Relaxed structures: F-43m GaP(110) on P-4m2 CdZnTe2(100) [zincblende (110)]

4 cells of GaP(110) on 3 of CdZnTe2(100), with [1-10] along [011]; the film is strained by +1.7% and −0.1% in the plane and −0.2% along its normal. The learned potential PET-MAD placed the film on the substrate, for up to three pairs of terminations. DFT then relaxed up to 6 Å on each side of the interface, with the rest of the substrate held and the rest of the film rigid, and the same atoms of each slab alone.

The interface (15 Cd, 40 Ga, 40 P, 30 Te and 15 Zn atoms), relaxed in r2SCAN+rVV10:
140
Lattice="4.4305 6.3806 0 -8.861 6.3806 0 0 0 53.76" pbc="T T F"
Te -2.219 4.465 7.079
Te 2.211 4.465 7.079
Te -2.219 10.846 7.079
Cd -4.434 5.92 7.798
Cd -0.004 5.92 7.798
Cd -4.434 12.3 7.798
Te -0.003 1.747 9.444
Zn -2.218 3.23 9.385
Zn 2.213 3.23 9.385
Te -4.434 8.128 9.444
Te -0.003 8.128 9.444
Zn -2.218 9.61 9.385
Cd 0 0 11.649
Te -2.215 4.653 11.649
Te 2.215 4.653 11.649
Cd -4.43 6.381 11.649
Cd 0 6.381 11.649
Te -2.215 11.034 11.649
Te 0 1.727 13.864
Zn -2.215 3.19 13.864
Zn 2.215 3.19 13.864
Te -4.431 8.108 13.864
Te 0 8.108 13.864
Zn -2.215 9.571 13.864
Cd 0 0 16.079
Te -2.215 4.653 16.079
Te 2.215 4.653 16.079
Cd -4.43 6.381 16.079
Cd 0 6.381 16.079
Te -2.215 11.034 16.079
Te 0 1.727 18.294
Zn -2.215 3.19 18.294
Zn 2.215 3.19 18.294
Te -4.431 8.108 18.294
Te 0 8.108 18.294
Zn -2.215 9.571 18.294
Cd 0 0 20.51
Te -2.215 4.653 20.51
Te 2.215 4.653 20.51
Cd -4.43 6.381 20.51
Cd 0 6.381 20.51
Te -2.215 11.034 20.51
Te 0.02 8.202 22.639
Zn -2.166 3.213 22.731
Te -4.464 8.089 22.702
Zn -6.681 9.502 22.659
Zn -2.246 9.581 22.744
Te -0.004 1.64 22.834
Te 2.141 4.687 24.79
Te -2.22 4.929 24.754
Cd 0.084 6.531 24.843
Cd -4.684 6.291 24.856
Cd -4.333 12.47 24.952
Te -2.191 10.708 25.136
Te -4.847 8.226 26.902
Te 0.056 1.74 26.987
Te 0.473 8.221 27.047
Zn -2.084 3.89 27.128
Zn 2.011 3.592 27.173
Zn -2.134 8.681 27.237
P 1.466 4.769 29.133
P -4.886 4.86 29.098
Ga -0.881 4.189 29.187
Ga 1.523 7.121 29.243
P -0.758 1.745 29.346
Ga -4.838 7.192 29.367
P -2.675 8.123 29.462
Ga -2.464 10.405 29.809
Ga -3.938 4.107 31.142
Ga 2.609 4.059 31.084
P -6.15 8.077 31.118
Ga 0.513 0.89 31.151
P -1.733 4.922 31.244
P 0.578 8.083 31.199
P -4.027 11.306 31.21
Ga -1.594 7.268 31.32
P -0.583 1.709 33.09
Ga -0.604 4.08 33.112
P -5.06 4.88 33.088
P 1.612 4.887 33.077
Ga -5.062 7.264 33.079
Ga 1.645 7.264 33.115
P -2.843 8.088 33.131
Ga -2.847 10.457 33.122
Ga 0.495 0.891 35.019
Ga -3.936 4.082 35.019
Ga 2.71 4.082 35.019
P -1.722 4.893 35.019
Ga -1.721 7.272 35.019
P -6.153 8.084 35.019
P 0.493 8.084 35.019
P -3.938 11.274 35.019
P -0.615 1.703 36.935
Ga -0.613 4.082 36.935
P -5.045 4.893 36.935
P 1.601 4.893 36.935
Ga -5.043 7.272 36.935
Ga 1.602 7.272 36.935
P -2.83 8.084 36.935
Ga -2.828 10.462 36.935
Ga 0.495 0.891 38.852
Ga -3.936 4.082 38.852
Ga 2.71 4.082 38.852
P -1.722 4.893 38.852
Ga -1.721 7.272 38.852
P -6.153 8.084 38.852
P 0.493 8.084 38.852
P -3.938 11.274 38.852
P -0.615 1.703 40.769
Ga -0.613 4.082 40.768
P -5.045 4.893 40.769
P 1.601 4.893 40.769
Ga -5.043 7.272 40.768
Ga 1.602 7.272 40.768
P -2.83 8.084 40.769
Ga -2.828 10.462 40.768
Ga 0.505 0.882 42.661
Ga -3.926 4.072 42.661
Ga 2.72 4.072 42.661
P -1.704 4.881 42.696
Ga -1.71 7.263 42.661
P -6.134 8.071 42.696
P 0.512 8.071 42.696
P -3.919 11.261 42.696
P -0.614 1.706 44.587
P -5.044 4.896 44.587
P 1.602 4.896 44.587
P -2.829 8.086 44.587
Ga -0.61 4.083 44.665
Ga -5.041 7.273 44.665
Ga 1.605 7.273 44.665
Ga -2.826 10.464 44.665
Ga -3.623 3.86 46.109
Ga -8.054 7.051 46.109
Ga -1.408 7.051 46.109
Ga -5.838 10.241 46.109
P -1.591 4.808 46.704
P -6.022 7.998 46.704
P 0.624 7.998 46.704
P -3.807 11.188 46.704

The strained slab of F-43m GaP(110) alone (40 Ga and 40 P atoms), relaxed in r2SCAN+rVV10:
80
Lattice="4.4305 6.3806 0 -8.861 6.3806 0 0 0 30.72" pbc="T T F"
P -2.708 7.993 6.55
P -0.493 1.613 6.552
P -4.925 4.803 6.551
P 1.722 4.803 6.551
Ga -0.309 3.853 7.146
Ga -4.739 7.043 7.143
Ga 1.907 7.043 7.146
Ga -2.525 10.233 7.144
Ga 0.494 0.889 8.589
Ga -3.938 4.08 8.589
Ga 2.709 4.08 8.588
Ga -1.722 7.27 8.588
P -1.728 4.892 8.665
P -6.156 8.082 8.666
P 0.49 8.082 8.666
P -3.941 11.272 8.666
P -0.602 1.685 10.558
Ga -0.607 4.07 10.592
P -5.032 4.876 10.558
P 1.615 4.876 10.556
Ga -5.036 7.259 10.594
Ga 1.608 7.259 10.592
P -2.816 8.067 10.556
Ga -2.821 10.449 10.593
Ga 0.488 0.886 12.485
Ga -3.942 4.076 12.485
Ga 2.703 4.076 12.485
P -1.729 4.888 12.485
Ga -1.727 7.266 12.485
P -6.16 8.078 12.485
P 0.486 8.078 12.485
P -3.944 11.269 12.485
P -0.622 1.698 14.402
Ga -0.62 4.076 14.402
P -5.052 4.888 14.402
P 1.594 4.888 14.402
Ga -5.05 7.266 14.402
Ga 1.596 7.266 14.402
P -2.837 8.078 14.402
Ga -2.835 10.457 14.402
Ga 0.488 0.886 16.318
Ga -3.942 4.076 16.318
Ga 2.703 4.076 16.318
P -1.729 4.888 16.319
Ga -1.727 7.266 16.318
P -6.16 8.078 16.319
P 0.486 8.078 16.319
P -3.944 11.269 16.319
P -0.622 1.698 18.235
Ga -0.62 4.076 18.235
P -5.052 4.888 18.235
P 1.594 4.888 18.235
Ga -5.05 7.266 18.235
Ga 1.596 7.266 18.235
P -2.837 8.078 18.235
Ga -2.835 10.457 18.235
Ga 0.498 0.876 20.128
Ga -3.932 4.067 20.128
Ga 2.713 4.067 20.128
Ga -1.717 7.257 20.128
P -1.71 4.875 20.163
P -6.141 8.066 20.163
P 0.505 8.066 20.163
P -3.926 11.256 20.163
P -0.621 1.7 22.054
Ga -0.617 4.078 22.131
P -5.051 4.891 22.054
P 1.595 4.891 22.054
Ga -5.048 7.268 22.131
Ga 1.598 7.268 22.131
P -2.836 8.081 22.054
Ga -2.833 10.458 22.131
Ga -3.63 3.855 23.575
Ga -8.06 7.045 23.575
Ga -1.415 7.045 23.575
Ga -5.845 10.236 23.575
P -1.598 4.802 24.17
P -6.029 7.993 24.17
P 0.617 7.993 24.17
P -3.813 11.183 24.17

The interface (15 Cd, 40 Ga, 40 P, 30 Te and 15 Zn atoms), relaxed in r2SCAN+rVV10:
140
Lattice="4.4305 6.3806 0 -8.861 6.3806 0 0 0 53.76" pbc="T T F"
Te -0.002 1.645 6.992
Te -4.432 8.025 6.992
Te -0.002 8.025 6.992
Zn -2.219 2.778 7.781
Zn -6.649 9.159 7.781
Zn -2.218 9.159 7.781
Cd 0.002 0.088 9.336
Cd -4.429 6.468 9.336
Cd 0.001 6.468 9.336
Te -2.216 4.718 9.506
Te 2.215 4.718 9.506
Te -2.216 11.098 9.506
Te 0 1.727 11.661
Zn -2.215 3.19 11.661
Zn 2.215 3.19 11.661
Te -4.431 8.108 11.661
Te 0 8.108 11.661
Zn -2.215 9.571 11.661
Cd 0 0 13.876
Te -2.215 4.653 13.876
Te 2.215 4.653 13.876
Cd -4.43 6.381 13.876
Cd 0 6.381 13.876
Te -2.215 11.034 13.876
Te 0 1.727 16.091
Zn -2.215 3.19 16.091
Zn 2.215 3.19 16.091
Te -4.431 8.108 16.091
Te 0 8.108 16.091
Zn -2.215 9.571 16.091
Cd 0 0 18.307
Te -2.215 4.653 18.307
Te 2.215 4.653 18.307
Cd -4.43 6.381 18.307
Cd 0 6.381 18.307
Te -2.215 11.034 18.307
Te 0 1.727 20.522
Zn -2.215 3.19 20.522
Zn 2.215 3.19 20.522
Te -4.431 8.108 20.522
Te 0 8.108 20.522
Zn -2.215 9.571 20.522
Te 2.231 4.77 22.645
Te -2.252 4.66 22.668
Cd -4.482 6.31 22.658
Cd -8.805 6.443 22.824
Cd -0.046 6.413 22.763
Te -2.23 10.97 22.825
Zn -2.407 3.104 24.778
Te -4.451 8.127 24.782
Zn -6.562 9.681 24.81
Te -0.015 1.964 24.921
Zn -2.146 9.359 25.002
Te 0.002 7.845 25.166
Te -2.621 4.818 26.804
Te -6.651 4.85 26.941
Te 2.811 4.846 26.924
Cd 0.124 5.483 26.998
Cd -4.586 6.807 27.194
Cd -0.425 1.111 27.572
P 1.794 8.02 29.216
Ga -7.451 7.338 29.331
P -5.156 7.981 29.318
Ga -5.114 10.318 29.294
P -2.941 11.273 29.338
Ga -2.578 3.984 29.397
P -0.399 4.83 29.483
Ga -0.229 7.091 29.854
P -3.9 4.849 31.163
Ga -3.979 7.217 31.201
Ga -1.677 10.424 31.172
P 2.801 4.87 31.269
Ga 2.757 7.264 31.265
P -1.748 8.069 31.269
P 0.53 1.677 31.382
Ga 0.628 4.029 31.403
Ga -2.819 4.044 33.15
P -2.754 11.226 33.149
P -0.599 4.864 33.217
Ga -7.2 7.215 33.222
Ga -0.596 7.233 33.202
P -4.991 8.041 33.177
P 1.614 8.043 33.18
Ga -4.968 10.424 33.183
P 0.529 1.665 35.103
Ga 0.531 4.044 35.103
P -3.902 4.856 35.103
P 2.744 4.856 35.103
Ga -3.9 7.234 35.103
Ga 2.746 7.234 35.103
P -1.686 8.046 35.103
Ga -1.685 10.425 35.103
Ga -2.792 4.044 37.019
P -0.579 4.856 37.019
Ga -7.223 7.234 37.019
Ga -0.577 7.234 37.019
P -5.009 8.046 37.019
P 1.636 8.046 37.019
Ga -5.008 10.425 37.019
P -2.794 11.236 37.019
P 0.529 1.665 38.936
Ga 0.531 4.044 38.936
P -3.902 4.856 38.936
P 2.744 4.856 38.936
Ga -3.9 7.234 38.936
Ga 2.746 7.234 38.936
P -1.686 8.046 38.936
Ga -1.685 10.425 38.936
Ga -2.792 4.044 40.852
P -0.579 4.856 40.853
Ga -7.223 7.234 40.852
Ga -0.577 7.234 40.852
P -5.009 8.046 40.853
P 1.636 8.046 40.853
Ga -5.008 10.425 40.852
P -2.794 11.236 40.853
Ga 0.541 4.035 42.745
Ga -3.89 7.225 42.745
Ga 2.756 7.225 42.745
Ga -1.674 10.415 42.745
P 0.547 1.653 42.78
P -3.883 4.843 42.78
P 2.763 4.843 42.78
P -1.668 8.034 42.78
Ga -2.79 4.045 44.749
P -0.578 4.858 44.671
Ga -7.221 7.236 44.749
Ga -0.575 7.236 44.749
P -5.008 8.049 44.671
P 1.637 8.049 44.671
Ga -5.005 10.426 44.749
P -2.793 11.239 44.671
Ga 0.843 3.823 46.193
Ga -3.587 7.013 46.193
Ga 3.058 7.013 46.193
Ga -1.372 10.203 46.193
P 0.66 1.58 46.788
P -3.771 4.77 46.788
P 2.875 4.77 46.788
P -1.555 7.96 46.788
